Crystal record: Cs4Cd2SeS3 (Cm)

Cs4Cd2SeS3 was derived from Cs2CdS2 (Ibam; itself a constructed crystal) by replacing 25% of the S by Se in an ordered pattern.

The DFT code relaxed the cell in HSE06, with the DFT code's soft PAW datasets, plane waves to 420 eV, Gaussian smearing of 0.02 eV, and energies, forces and stresses corrected to twice the k-points along each axis by r2SCAN's change. A copy was also relaxed with r2SCAN and the machine-learned potential MACE-MPA-0.

Computing times, on virtual CPUs of a shared AMD EPYC server
Method | k-points | One run
HSE06 | 3×3×3 | 89 s on 2 CPUs
r2SCAN | 5×5×5 | 3.5 min on 1 CPU
r2SCAN+D3(BJ)-ATM | 5×5×5 | 1.9 min on 1 CPU
MACE-MPA-0 | n/a | under 1 s on 1 CPU
One run is the wall time to compute the 10-atom cell from scratch, at fixed geometry with those k-points, plus any analysis of its bands, orbitals and charges, which differs between methods. Semilocal runs correct the energies, forces and stresses of HSE06 for a coarse k-mesh, and a single run's time leaves them out.

The formation energy's elemental references include the S8 molecule.

data_Cs4Cd2SeS3
_symmetry_space_group_name_H-M 'Cm'
_symmetry_Int_Tables_number 8
_cell_length_a 15.84
_cell_length_b 6.848
_cell_length_c 7.553
_cell_angle_alpha 90
_cell_angle_beta 117.13
_cell_angle_gamma 90
loop_
_atom_site_label
_atom_site_fract_x
_atom_site_fract_y
_atom_site_fract_z
Se1 0.6023 0 0.2876
S1 0.4016 0 0.7225
S2 0.9008 0 0.0871
S3 0.0961 0 0.9069
Cd1 0.4973 0.2529 0.9949
Cs1 0.8601 0 0.5169
Cs2 0.1467 0 0.484
Cs3 0.65 0 0.8183
Cs4 0.3479 0 0.1869

At 0 K, HSE06 finds no imaginary vibration at the zone centre.

Property | Method and value
Band gap (eV) | HSE06 gives 3.14, r2SCAN gives 2.72
Formation energy (eV/atom) | HSE06 gives −1.111, r2SCAN gives −1.221, MACE-MPA-0 gives −1.008
Volume per atom (Å³) | HSE06 gives 36.46, r2SCAN gives 36.21, MACE-MPA-0 gives 37.05
Bulk modulus (GPa) | MACE-MPA-0 gives 19

In HSE06 the gap is nearly direct.